Relaxed structures from a DFT study of the 180° domain wall on (010) in polar orthorhombic (Pca21) ZrO2

They can include metastable forms and reference structures, such as a clean host or a free molecule. Learned potentials proposed many of the starting structures, and made any amorphous part.

The unit cell (ZrO2), relaxed in r2SCAN+rVV10:
{"group": "Pca2_1", "cell": {"a": 5.192, "b": 5.06, "c": 5.107}, "sites": [["O", "4a", 0.1315, 0.5716, 0.6355], ["O", "4a", 0.2348, 0.0392, 0.2462], ["Zr", "4a", 0.0304, 0.7672, 0.9983]]}

The unit cell (ZrO2), relaxed in LDA:
{"group": "Pca2_1", "cell": {"a": 5.135, "b": 5.016, "c": 5.057}, "sites": [["O", "4a", 0.1316, 0.5722, 0.6365], ["O", "4a", 0.2361, 0.0399, 0.2449], ["Zr", "4a", 0.031, 0.7677, 0.9986]]}

The unit cell (ZrO2), relaxed in HSE06:
{"group": "Pca2_1", "cell": {"a": 5.188, "b": 5.057, "c": 5.104}, "sites": [["O", "4a", 0.1349, 0.5678, 0.6397], ["O", "4a", 0.2321, 0.0365, 0.2443], ["Zr", "4a", 0.0303, 0.7664, 0.996]]}

The unit cell (ZrO2), relaxed in r2SCAN:
{"group": "Pca2_1", "cell": {"a": 5.207, "b": 5.072, "c": 5.12}, "sites": [["O", "4a", 0.1333, 0.5694, 0.6377], ["O", "4a", 0.2329, 0.0378, 0.245], ["Zr", "4a", 0.0302, 0.7667, 0.9973]]}

The unit cell (ZrO2), relaxed in PBEsol:
{"group": "Pca2_1", "cell": {"a": 5.178, "b": 5.05, "c": 5.095}, "sites": [["O", "4a", 0.1322, 0.571, 0.6369], ["O", "4a", 0.2345, 0.039, 0.2448], ["Zr", "4a", 0.0308, 0.7673, 0.9983]]}
